Relaxed point defects in Nb6InBi (Pm-3)

Each is one defect in a periodic cell, named by the atoms that it adds and removes. Nearby atoms may have rearranged, and its site needn't be the most stable one. Unless it was free, the lattice is the bulk crystal's, which may come from another functional.

One Nb vacancy (Bi8In8Nb47), relaxed in r2SCAN+rVV10:
63
Lattice="10.6374 0 0 0 10.6374 0 0 0 10.6374" pbc="T T T"
In 0.035 0 0.046
Nb 7.99 1.317 0.013
Nb 2.654 3.977 0.016
Nb 7.985 3.977 0.007
In 5.317 5.319 0.001
Nb 2.654 6.661 0.016
Nb 7.985 6.66 0.007
Nb 7.99 9.321 0.013
Nb 5.303 2.653 1.341
Nb 10.584 2.705 1.319
Nb 10.584 7.932 1.319
Nb 5.303 7.984 1.341
Nb 4.016 0 2.659
Nb 6.639 0 2.659
Nb 9.33 0 2.659
Bi 2.597 2.582 2.659
Bi 7.952 2.661 2.659
Nb 1.348 5.319 2.659
Nb 3.955 5.319 2.659
Nb 6.63 5.319 2.659
Nb 9.305 5.319 2.659
Bi 7.952 7.976 2.659
Bi 2.597 8.055 2.659
Nb 5.303 2.653 3.978
Nb 10.584 2.705 3.999
Nb 10.584 7.932 3.999
Nb 5.303 7.984 3.978
In 0.035 0 5.273
In 5.331 0 5.32
Nb 7.99 1.317 5.306
Nb 2.654 3.977 5.303
Nb 7.985 3.977 5.311
In 5.317 5.319 5.317
In 10.633 5.319 5.331
Nb 2.654 6.661 5.303
Nb 7.985 6.66 5.311
Nb 7.99 9.321 5.306
Nb 2.691 1.331 5.361
Nb 2.691 9.307 5.361
Nb 10.627 2.638 6.628
Nb 5.297 2.654 6.64
Nb 5.297 7.984 6.64
Nb 10.627 8 6.628
Nb 1.291 0 7.978
Nb 4.006 0 7.978
Nb 6.644 0 7.978
Nb 9.327 0 7.978
Bi 2.644 2.668 7.978
Bi 7.965 2.657 7.978
Nb 1.321 5.319 7.978
Nb 3.995 5.319 7.978
Nb 6.642 5.319 7.978
Nb 9.301 5.319 7.978
Bi 2.644 7.969 7.978
Bi 7.965 7.98 7.978
Nb 10.627 2.638 9.328
Nb 5.297 2.654 9.316
Nb 5.297 7.984 9.316
Nb 10.627 8 9.328
In 5.331 0 10.636
Nb 2.691 1.331 10.595
In 10.633 5.319 10.625
Nb 2.691 9.307 10.595
